Relaxed structures from a DFT study of one Y atom on free-standing pristine monolayer 1H-MoTe2

They can include metastable forms and reference structures, such as a clean host or a free molecule. Learned potentials proposed many of the starting structures, and made any amorphous part.

A slab (Mo21Te42Y, net moment 1 μB), relaxed in r2SCAN+rVV10:
64
Lattice="15.928 3.0653 0 -10.6187 12.2614 0 0 0 18" pbc="T T F"
Te 5.31 1.025 6.148
Te 14.152 4.087 6.149
Te 7.08 10.214 6.147
Te 1.766 1.014 6.204
Te -0.005 4.091 6.16
Te 3.539 4.091 6.162
Te 7.078 4.085 6.159
Te 10.619 4.089 6.159
Te -5.309 7.149 6.161
Te 1.766 7.149 6.161
Te 12.388 7.148 6.16
Te -1.775 7.157 6.163
Te 5.311 7.157 6.161
Te 8.844 7.153 6.16
Te -7.088 10.225 6.206
Te -3.537 10.22 6.16
Te 0.003 10.219 6.162
Te 3.538 10.215 6.162
Te -1.777 13.284 6.162
Te 1.763 13.283 6.16
Te 5.316 13.287 6.204
Mo 7.067 2.041 7.959
Mo 10.611 2.046 7.955
Mo -0.042 2.056 7.962
Mo 3.575 2.052 7.962
Mo -1.774 5.114 7.956
Mo 1.765 5.109 7.963
Mo 5.313 5.114 7.955
Mo 8.847 5.109 7.954
Mo 12.394 5.103 7.958
Mo -3.544 8.178 7.962
Mo -0.001 8.175 7.958
Mo 3.534 8.171 7.956
Mo 7.079 8.185 7.959
Mo 10.619 8.169 7.955
Mo -8.852 11.241 8.014
Mo -1.767 11.238 7.957
Mo 1.769 11.241 7.963
Mo 5.322 11.201 7.963
Mo 8.837 11.203 7.962
Mo -5.281 11.269 7.963
Mo 3.51 14.33 7.962
Te 8.847 7.15 9.75
Te 5.314 1.028 9.78
Te 1.766 1.08 9.774
Te -0.012 4.104 9.76
Te 3.549 4.104 9.754
Te 7.08 4.089 9.751
Te 10.614 4.089 9.751
Te 14.148 4.09 9.777
Te -5.303 7.135 9.756
Te 12.387 7.15 9.752
Te -1.772 7.156 9.753
Te 1.766 7.152 9.755
Te 5.31 7.155 9.752
Te -7.032 10.191 9.769
Te -3.522 10.219 9.761
Te 0 10.217 9.755
Te 3.53 10.203 9.758
Te 7.079 10.209 9.78
Te -1.775 13.285 9.751
Te 1.747 13.285 9.756
Te 5.258 13.255 9.774
Y -8.85 11.241 11.853

A slab (Mo21Te42Y, net moment 1 μB), relaxed in r2SCAN+rVV10:
64
Lattice="15.928 3.0653 0 -10.6187 12.2614 0 0 0 18" pbc="T T F"
Te -3.532 4.091 6.246
Te -0.004 4.143 6.209
Te 3.529 4.097 6.247
Te 7.068 4.084 6.242
Te 10.613 4.076 6.246
Te 8.855 7.147 6.242
Te 5.309 7.163 6.242
Te -7.032 10.192 6.209
Te 3.53 10.225 6.247
Te 7.089 10.221 6.245
Te -5.313 13.273 6.247
Te 1.721 13.255 6.208
Te 1.747 1.015 6.321
Te 14.173 4.073 6.322
Te -5.306 7.15 6.252
Te -1.777 7.156 6.253
Te 1.768 7.159 6.251
Te -3.536 10.221 6.253
Te -0.002 10.212 6.253
Te -1.777 13.281 6.252
Te 5.312 13.305 6.322
Mo 7.07 2.038 8.041
Mo 3.589 2.077 8.048
Mo 5.303 5.121 8.037
Mo 8.839 5.098 8.037
Mo 12.331 5.138 8.048
Mo -3.541 8.18 8.047
Mo -0.006 8.172 8.047
Mo 3.535 8.184 8.041
Mo 7.09 8.174 8.037
Mo 10.626 8.172 8.041
Mo -1.768 11.237 8.047
Mo 5.311 11.178 8.048
Mo -0.005 2.226 8.062
Mo -1.757 5.118 8.056
Mo 1.752 5.12 8.053
Mo -7.065 8.183 8.053
Mo -8.691 11.153 8.062
Mo -5.31 11.222 8.056
Mo 1.753 11.249 8.056
Mo 3.382 14.211 8.062
Mo -0.002 14.287 8.054
Te 1.803 1.048 9.774
Te -3.55 4.109 9.849
Te 3.55 4.119 9.844
Te 7.068 4.089 9.831
Te 10.583 4.082 9.844
Te 14.116 4.106 9.772
Te -5.302 7.142 9.84
Te 8.851 7.144 9.83
Te -1.778 7.164 9.845
Te 1.773 7.166 9.841
Te 5.313 7.161 9.83
Te -3.528 10.218 9.846
Te -0.009 10.207 9.846
Te 3.524 10.201 9.848
Te 7.098 10.192 9.845
Te 5.312 13.24 9.772
Te -5.289 13.28 9.848
Te -1.785 13.281 9.84
Te -0.001 4.171 9.912
Te -7.009 10.176 9.912
Te 1.695 13.242 9.912
Y 15.925 3.065 11.792

A slab (Mo21Te42Y, net moment 1 μB), relaxed in r2SCAN+rVV10:
64
Lattice="15.928 3.0653 0 -10.6187 12.2614 0 0 0 18" pbc="T T F"
Te 1.85 0.976 6.189
Te 3.551 4.064 6.206
Te 7.085 4.072 6.188
Te 10.618 4.075 6.184
Te -5.281 7.141 6.2
Te 1.789 7.121 6.204
Te 5.318 7.129 6.209
Te 8.854 7.137 6.205
Te -1.755 7.157 6.182
Te 12.377 7.157 6.173
Te -7.038 10.188 6.198
Te -3.506 10.213 6.186
Te 0.035 10.193 6.212
Te 3.568 10.206 6.211
Te 7.094 10.202 6.192
Te -5.26 13.267 6.197
Te -1.72 13.273 6.203
Te 1.816 13.278 6.202
Te 5.338 13.273 6.208
Te -0.013 4.04 6.303
Te 14.199 4.12 6.304
Mo 3.599 2.024 8.002
Mo 7.124 2.037 7.99
Mo 1.823 5.109 8.025
Mo 5.321 5.075 8.002
Mo 8.845 5.076 7.992
Mo -1.872 5.166 8.005
Mo 12.294 5.166 8.003
Mo 0.02 8.135 8.005
Mo -3.502 8.185 7.992
Mo 3.549 8.158 8.003
Mo 7.086 8.167 7.994
Mo 10.632 8.161 7.994
Mo -8.803 11.198 8.001
Mo -5.266 11.221 7.994
Mo -1.744 11.223 7.993
Mo 1.798 11.234 8.002
Mo 5.346 11.23 8.005
Mo 8.87 11.208 7.989
Mo 0.05 14.304 8
Mo 3.573 14.254 8.025
Mo 0.187 1.941 8.061
Te -0.028 4.116 9.737
Te 14.128 4.095 9.742
Te 3.568 4.057 9.816
Te 7.093 4.067 9.799
Te 10.596 4.075 9.81
Te -5.284 7.144 9.781
Te 1.797 7.149 9.814
Te 5.326 7.132 9.789
Te 8.851 7.135 9.779
Te -1.768 7.176 9.819
Te 12.354 7.169 9.831
Te -7.023 10.167 9.788
Te -3.505 10.213 9.798
Te 0.026 10.197 9.786
Te 3.568 10.205 9.794
Te 7.105 10.197 9.797
Te -5.235 13.262 9.791
Te -1.726 13.271 9.784
Te 1.791 13.26 9.813
Te 5.353 13.265 9.815
Te 1.944 0.92 9.88
Y 0.087 2.002 11.827

A slab (Mo21Te42Y, net moment 1 μB), relaxed in r2SCAN+rVV10:
64
Lattice="15.928 3.0653 0 -10.6187 12.2614 0 0 0 18" pbc="T T F"
Te 5.295 13.298 5.604
Te 14.135 4.116 5.728
Te -7.078 10.23 5.705
Te 7.056 10.227 5.719
Te 1.727 13.296 5.711
Te 1.759 1.008 5.759
Te 5.293 1.034 5.811
Te -0.007 4.103 5.802
Te 3.526 4.082 5.819
Te 7.054 4.101 5.815
Te 10.591 4.109 5.809
Te -5.326 7.164 5.804
Te -1.781 7.158 5.796
Te 1.77 7.165 5.806
Te 5.286 7.162 5.819
Te 8.818 7.167 5.807
Te 12.369 7.159 5.8
Te -3.55 10.231 5.788
Te -0.016 10.221 5.795
Te 3.544 10.236 5.751
Te -1.786 13.307 5.805
Mo 3.555 14.267 7.432
Mo -8.898 11.125 7.462
Mo 1.787 11.281 7.543
Mo 8.771 11.293 7.541
Mo 5.348 11.366 7.465
Mo -0.018 2.02 7.554
Mo 3.505 2.019 7.597
Mo 7.067 2.057 7.609
Mo 10.635 2.055 7.584
Mo -1.789 5.114 7.594
Mo 1.763 5.121 7.606
Mo 5.288 5.112 7.617
Mo 8.818 5.127 7.61
Mo 12.384 5.1 7.584
Mo -3.546 8.197 7.588
Mo -0.007 8.177 7.594
Mo 3.532 8.221 7.594
Mo 7.049 8.236 7.581
Mo 10.597 8.176 7.596
Mo -5.354 11.227 7.567
Mo -1.787 11.259 7.59
Te 1.692 0.893 9.336
Te 14.191 4.005 9.339
Te -5.365 7.191 9.35
Te 3.593 10.354 9.34
Te -0.014 4.065 9.372
Te 3.51 4.066 9.403
Te 7.059 4.096 9.414
Te 10.609 4.099 9.386
Te 12.373 7.148 9.387
Te -1.785 7.163 9.389
Te 1.77 7.181 9.396
Te 5.295 7.188 9.392
Te 8.809 7.197 9.392
Te -7.188 10.212 9.384
Te -3.572 10.235 9.381
Te 0.016 10.245 9.359
Te 7.014 10.354 9.377
Te -5.335 13.264 9.385
Te -1.76 13.296 9.388
Te 1.85 13.288 9.354
Y 5.185 13.356 9.944
Te 6.206 12.616 12.396

A slab (Mo21Te42Y, net moment 1 μB), relaxed in r2SCAN+rVV10:
64
Lattice="15.928 3.0653 0 -10.6187 12.2614 0 0 0 18" pbc="T T F"
Te 1.785 1.111 6.345
Te -3.545 4.282 6.265
Te -7.083 10.201 6.34
Te -1.838 13.197 6.321
Te 7.149 4.048 6.389
Te 3.587 4.103 6.401
Te 0.039 4.214 6.363
Te 14.246 4.31 6.371
Te 5.356 7.14 6.44
Te 8.888 7.123 6.369
Te -5.382 7.226 6.449
Te -1.749 7.212 6.384
Te 1.815 7.199 6.41
Te -3.533 10.206 6.389
Te 0.011 10.2 6.442
Te 1.721 13.092 6.431
Te 10.786 3.976 6.467
Te -5.324 13.257 6.458
Te 3.633 10.222 6.593
Te 6.963 10.287 6.576
Te 5.018 13.436 7.237
Mo 12.471 5.476 8.139
Mo 7.14 2.013 8.199
Mo 3.5 2.078 8.203
Mo 0.114 2.252 8.196
Mo 12.867 2.837 8.175
Mo 5.384 5.064 8.197
Mo 8.934 5.069 8.165
Mo -1.783 5.174 8.172
Mo 1.806 5.161 8.188
Mo 7.179 8.118 8.215
Mo -3.514 8.196 8.195
Mo 0.001 8.169 8.224
Mo 10.628 8.19 8.171
Mo -5.307 11.149 8.203
Mo -1.793 11.229 8.223
Mo -8.574 11.413 8.184
Mo -0.146 14.018 8.206
Mo 3.562 8.111 8.264
Mo 1.759 11.061 8.325
Mo 8.781 11.312 8.277
Mo 5.291 11.061 8.6
Te 10.795 3.992 9.862
Te -5.315 13.261 9.944
Te 3.583 4.114 9.988
Te 7.173 4.056 9.981
Te 0.028 4.235 10.007
Te -3.557 4.279 10.042
Te 14.156 4.488 10.027
Te 1.767 7.124 10.032
Te 5.393 7.081 10.006
Te 8.942 7.071 9.989
Te -5.308 7.185 9.973
Te -1.772 7.176 10.006
Te -3.554 10.193 10.024
Y 4.893 14.193 10.044
Te 1.771 1.118 10.094
Te 7.239 10.04 10.138
Te -7.085 10.24 10.096
Te -0.08 10.157 10.073
Te -1.84 13.208 10.099
Te 1.83 13.156 10.079
Te 3.421 9.986 10.198
Te 5.379 12.045 11.735

A slab (Mo21Te42Y, net moment 1 μB), relaxed in r2SCAN+rVV10:
64
Lattice="15.928 3.0653 0 -10.6187 12.2614 0 0 0 18" pbc="T T F"
Te 5.723 13.046 6.88
Te -3.528 4.287 7.078
Te -1.943 13.196 7.078
Te 1.779 0.972 7.218
Te 0.028 4.141 7.205
Te 3.536 4.082 7.204
Te 7.069 4.066 7.204
Te 10.612 4.09 7.245
Te 14.152 4.254 7.195
Te 5.346 7.128 7.211
Te 8.903 7.128 7.184
Te -5.271 7.166 7.197
Te -1.712 7.178 7.191
Te 1.817 7.179 7.201
Te 7.191 10.118 7.188
Te -6.936 10.188 7.178
Te -3.494 10.173 7.19
Te 0.012 10.208 7.197
Te 3.622 10.218 7.217
Te 1.651 13.218 7.202
Te -5.34 13.271 7.209
Mo 3.516 2.033 9
Mo 7.058 2.013 9
Mo 0.075 2.116 9
Mo 12.46 3.029 9
Mo 5.313 5.078 9
Mo 8.819 5.121 9
Mo -1.774 5.158 9
Mo 1.791 5.15 9
Mo 12.396 5.56 9
Mo 7.168 8.105 9
Mo -7.019 8.163 9
Mo -3.486 8.151 9
Mo 0.03 8.185 9
Mo 3.59 8.18 9
Mo 10.653 8.194 9
Mo 1.792 11.146 9
Mo 5.471 11.124 9
Mo -8.659 11.164 9
Mo -5.22 11.21 9
Mo -1.775 11.239 9
Y 4.16 13.991 9
Mo -0.379 14.08 9
Te 1.779 0.972 10.782
Te 0.028 4.141 10.795
Te 3.536 4.082 10.796
Te 7.069 4.066 10.796
Te 10.612 4.09 10.755
Te 14.152 4.254 10.804
Te 5.346 7.128 10.788
Te 8.903 7.128 10.816
Te -5.271 7.166 10.803
Te -1.712 7.178 10.809
Te 1.817 7.179 10.799
Te 7.191 10.118 10.812
Te -6.936 10.188 10.822
Te -3.494 10.173 10.809
Te 0.012 10.208 10.803
Te 3.622 10.218 10.783
Te 1.651 13.218 10.798
Te -5.34 13.271 10.79
Te -3.529 4.287 10.922
Te -1.943 13.196 10.922
Te 5.723 13.046 11.12
